Relaxed surfaces of Ag3CdGa2Te6 (Pm)

Miller indices refer to the conventional cell with roughly a = 13.3 Å, b = 4.3 Å, c = 6.5 Å, beta = 90.1°. A slab's termination, or an adsorbate's site, needn't be the most stable one. Unless it was free, the lattice is the bulk crystal's, which may come from another functional.

A (100) slab (3 Ag, 1 Cd, 2 Ga and 6 Te atoms), relaxed in RPBE with the first 6 atoms held:
12
Lattice="4.4633 0 0 0 6.6547 0 0 0 25.8962" pbc="T T F"
Te 2.232 1.916 5.73
Ag 0 0.544 6.605
Cd 2.232 3.198 8.226
Te 0 5.089 8.472
Te 2.232 1.535 10.717
Ga 0 6.555 10.705
Ag 2.232 3.302 12.977
Te 0 5.059 12.955
Te 2.232 1.55 15.203
Ga 0 6.599 15.229
Ag 2.232 3.768 16.871
Te 0 5.255 17.493

A (100) slab (3 Ag, 1 Cd, 2 Ga and 6 Te atoms), relaxed in RPBE with the first 6 atoms held:
12
Lattice="4.4633 0 0 0 6.6547 0 0 0 25.8962" pbc="T T F"
Te 0 5.253 5.912
Ag 2.232 3.769 6.539
Te 2.232 1.547 8.203
Ga 0 6.596 8.178
Ag 2.232 3.297 10.43
Te 0 5.052 10.451
Te 2.232 1.563 12.733
Ga 0 6.581 12.666
Te 0 5.113 14.912
Cd 2.232 3.244 15.227
Ag 0 0.551 16.795
Te 2.232 1.914 17.693

A (100) slab with CO2H added as an adsorbate (6 Ag, 1 C, 2 Cd, 4 Ga, 1 H, 2 O and 12 Te atoms), relaxed in RPBE with the first 12 atoms held:
28
Lattice="4.4633 6.6547 0 -4.4633 6.6547 0 0 0 25.8962" pbc="T T F"
Te 0 5.253 5.912
Te 0 11.908 5.912
Ag -2.232 3.769 6.539
Ag 2.232 3.769 6.539
Ga 0 6.596 8.178
Te -2.232 8.201 8.203
Te 2.232 8.201 8.203
Ga 0 13.25 8.178
Ag -2.232 9.952 10.43
Ag 2.232 9.952 10.43
Te 0 5.052 10.451
Te 0 11.707 10.451
Ga 0.03 6.552 12.663
Te -2.234 8.155 12.676
Ga -0.038 13.217 12.657
Te 2.225 8.237 12.77
Te -0.003 5.088 14.923
Te -0.019 11.748 14.921
Cd -2.245 9.9 15.009
Cd 2.212 9.869 15.302
Ag 0.432 7.117 16.804
Ag 4.021 7.108 16.808
Te -2.233 8.1 17.278
Te 2.235 8.824 17.902
C -2.221 9.756 18.834
H -0.323 9.429 18.964
O 1.245 3.696 19.133
O -1.012 9.998 19.377

A (100) slab with CO2H added as an adsorbate (6 Ag, 1 C, 2 Cd, 4 Ga, 1 H, 2 O and 12 Te atoms), relaxed in RPBE with the first 12 atoms held:
28
Lattice="4.4633 6.6547 0 -4.4633 6.6547 0 0 0 25.8962" pbc="T T F"
Te -2.232 8.57 5.73
Te 2.232 8.57 5.73
Ag 0 0.544 6.605
Ag 0 7.199 6.605
Cd -2.232 9.853 8.226
Cd 2.232 9.853 8.226
Te 0 5.089 8.472
Te 0 11.744 8.472
Ga 0 6.555 10.705
Te -2.232 8.189 10.717
Te 2.232 8.189 10.717
Ga 0 13.21 10.705
Te 0.004 4.994 12.909
Ag -2.184 9.924 12.973
Ag 2.186 9.939 12.964
Te -0.004 11.737 13.01
Ga -0.012 6.596 15.064
Te -2.208 8.172 15.21
Te 2.196 8.174 15.203
Ga -0.01 13.217 15.318
Ag -1.879 10.305 16.928
Ag 1.867 10.255 16.973
Te -0.002 4.816 17.142
Te 0.013 12.104 17.709
H 1.998 6.124 18.753
C 0.084 6.4 18.782
O 1.32 6.645 19.247
O -0.909 6.936 19.184

A (100) slab with CO2H added as an adsorbate (6 Ag, 1 C, 2 Cd, 4 Ga, 1 H, 2 O and 12 Te atoms), relaxed in RPBE with the first 12 atoms held:
28
Lattice="4.4633 6.6547 0 -4.4633 6.6547 0 0 0 25.8962" pbc="T T F"
Te 0 5.253 5.912
Te 0 11.908 5.912
Ag -2.232 3.769 6.539
Ag 2.232 3.769 6.539
Ga 0 6.596 8.178
Te -2.232 8.201 8.203
Te 2.232 8.201 8.203
Ga 0 13.25 8.178
Ag -2.232 9.952 10.43
Ag 2.232 9.952 10.43
Te 0 5.052 10.451
Te 0 11.707 10.451
Ga 0.019 6.573 12.642
Ga -0.019 13.227 12.642
Te -2.232 8.185 12.732
Te 2.232 8.236 12.757
Te 0.004 5.087 14.892
Te -0.003 11.74 14.892
Cd -2.231 9.912 15.187
Cd 2.233 9.861 15.272
Ag 0.499 7.09 16.772
Ag 3.967 7.091 16.771
Te -2.23 7.837 17.244
Te 2.233 8.848 17.881
O 2.219 4.313 18.024
C 2.221 3.591 19.012
O -2.236 8.919 19.056
H 2.218 3.994 20.046

A (100) slab (6 Ag, 2 Cd, 4 Ga and 12 Te atoms), relaxed in RPBE with the first 12 atoms held:
24
Lattice="4.4633 6.6547 0 -4.4633 6.6547 0 0 0 25.8962" pbc="T T F"
Te 0 5.253 5.912
Te 0 11.908 5.912
Ag -2.232 3.769 6.539
Ag 2.232 3.769 6.539
Ga 0 6.596 8.178
Te -2.232 8.201 8.203
Te 2.232 8.201 8.203
Ga 0 13.25 8.178
Ag -2.232 9.952 10.43
Ag 2.232 9.952 10.43
Te 0 5.052 10.451
Te 0 11.707 10.451
Ga 0.004 6.579 12.665
Te -2.232 8.213 12.727
Te 2.231 8.219 12.734
Ga -0.004 13.234 12.665
Te 0.005 5.112 14.912
Te -0.006 11.767 14.912
Cd -2.232 9.881 15.218
Cd 2.231 9.908 15.228
Ag -0.001 0.553 16.793
Ag 0 7.207 16.792
Te -2.232 8.568 17.691
Te 2.231 8.571 17.69
